Relaxed crystal structures

Zr3S4 (Amm2), no spin, relaxed in r2SCAN:
{"group": "Amm2", "cell": {"a": 3.682, "b": 7.32, "c": 10.37}, "sites": [["Zr", "2a", 0, 0, 0], ["Zr", "4e", 0.5, 0.2295, 0.2183], ["S", "2a", 0, 0, 0.251], ["S", "2a", 0, 0, 0.7347], ["S", "4e", 0.5, 0.2483, 0.9743]]}

Zr3S4 (R3m), no spin, relaxed in r2SCAN:
{"group": "R3m", "cell": {"a": 3.539, "c": 39.24}, "sites": [["Zr", "3a", 0, 0, 0], ["Zr", "3a", 0, 0, 0.0882], ["Zr", "3a", 0, 0, 0.9118], ["S", "3a", 0, 0, 0.7097], ["S", "3a", 0, 0, 0.6236], ["S", "3a", 0, 0, 0.4593], ["S", "3a", 0, 0, 0.2074]]}

Zr3S4 (R3m), no spin, relaxed in r2SCAN:
{"group": "R3m", "cell": {"a": 3.513, "c": 39.795}, "sites": [["Zr", "3a", 0, 0, 0], ["Zr", "3a", 0, 0, 0.0886], ["Zr", "3a", 0, 0, 0.9114], ["S", "3a", 0, 0, 0.7091], ["S", "3a", 0, 0, 0.6241], ["S", "3a", 0, 0, 0.7926], ["S", "3a", 0, 0, 0.5407]]}

La3S4 (Cmmm), relaxed in r2SCAN:
{"group": "Cmmm", "cell": {"a": 11.656, "b": 8.342, "c": 4.217}, "sites": [["La", "2b", 0.5, 0, 0], ["La", "4f", 0.25, 0.25, 0.5], ["S", "4g", 0.2512, 0, 0], ["S", "4j", 0, 0.2663, 0.5]]}
